Relaxed point defects in CaTiO3 (R-3)

Each is one defect in a periodic cell, named by the atoms that it adds and removes. Nearby atoms may have rearranged, and its site needn't be the most stable one. Unless it was free, the lattice is the bulk crystal's, which may come from another functional.

One O vacancy (Ca16O47Ti16), relaxed in r2SCAN:
79
Lattice="5.2846 9.1531 0 0 -18.3063 0 0 6.1021 -10.0064" pbc="T T T"
Ca 2.614 -4.55 -9.559
Ca 5.281 9.155 -9.582
Ca 0.044 -9.134 -9.529
Ca 2.708 4.596 -9.54
O 3.176 9.187 -8.687
O 1.113 -10.925 -8.57
O 1.021 -7.28 -8.633
O 3.744 -6.278 -8.591
O 0.53 -4.595 -8.633
O 3.622 -2.74 -8.6
O 1.073 -1.753 -8.609
O 3.249 -0.056 -8.609
O 1.005 1.805 -8.598
O 3.732 2.782 -8.627
O 0.647 4.531 -8.593
O 3.663 6.465 -8.646
Ti 2.657 -7.566 -7.758
Ti 0.029 -12.221 -7.748
Ti 0.004 -3.024 -7.747
Ti 2.667 1.505 -7.749
Ti 2.7 7.716 -7.312
Ti 2.674 -1.55 -7.235
Ti 0.062 3.047 -7.226
Ti 5.281 3.07 -7.244
O 2.106 -9.072 -6.38
O 1.659 -6.348 -6.388
O 1.568 -2.823 -6.377
O 2.103 0.037 -6.372
O 4.243 1.758 -6.394
O 1.698 2.739 -6.362
O 4.672 4.618 -6.388
O 4.235 10.965 -6.36
O 4.9 -4.495 -6.314
O 4.286 -1.862 -6.318
O 4.264 7.303 -6.344
Ca 0.02 -9.176 -5.47
Ca 2.726 -4.564 -5.463
Ca 2.585 4.622 -5.464
Ca 0.018 -0.002 -5.432
Ca 2.627 -7.604 -4.555
Ca 0.007 -3.088 -4.559
Ca 2.697 1.538 -4.557
Ca 5.254 -3.011 -4.467
O 1.086 -13.954 -3.613
O 1.023 -10.347 -3.631
O 3.737 -9.359 -3.601
O 0.532 -7.664 -3.644
O 3.676 -5.807 -3.619
O 1.117 -4.853 -3.642
O 3.194 -3.108 -3.607
O 0.99 -1.245 -3.607
O 3.723 -0.277 -3.626
O 0.616 1.485 -3.601
O 3.654 3.404 -3.644
O 3.19 6.096 -3.642
Ti 2.657 -10.646 -2.751
Ti 0.004 -6.085 -2.771
Ti 0.029 -15.251 -2.748
Ti 2.635 -1.526 -2.742
Ti 0 -9.134 -2.249
Ti 2.652 -4.583 -2.237
Ti 0.012 0.007 -2.236
Ti 2.661 4.611 -2.25
O 2.083 -12.124 -1.385
O 1.645 -9.407 -1.383
O 1.567 -5.864 -1.384
O 4.291 -4.887 -1.366
O 2.1 -3.017 -1.358
O 4.228 -1.275 -1.385
O 1.655 -0.319 -1.365
O 4.69 1.59 -1.402
O 1.587 3.342 -1.374
O 4.313 4.329 -1.398
O 4.207 7.903 -1.361
O 4.777 -7.574 -1.349
Ca 2.619 1.532 -0.462
Ca 0.005 -12.213 -0.446
Ca 2.683 -7.607 -0.425
Ca 0.026 -3.013 -0.412
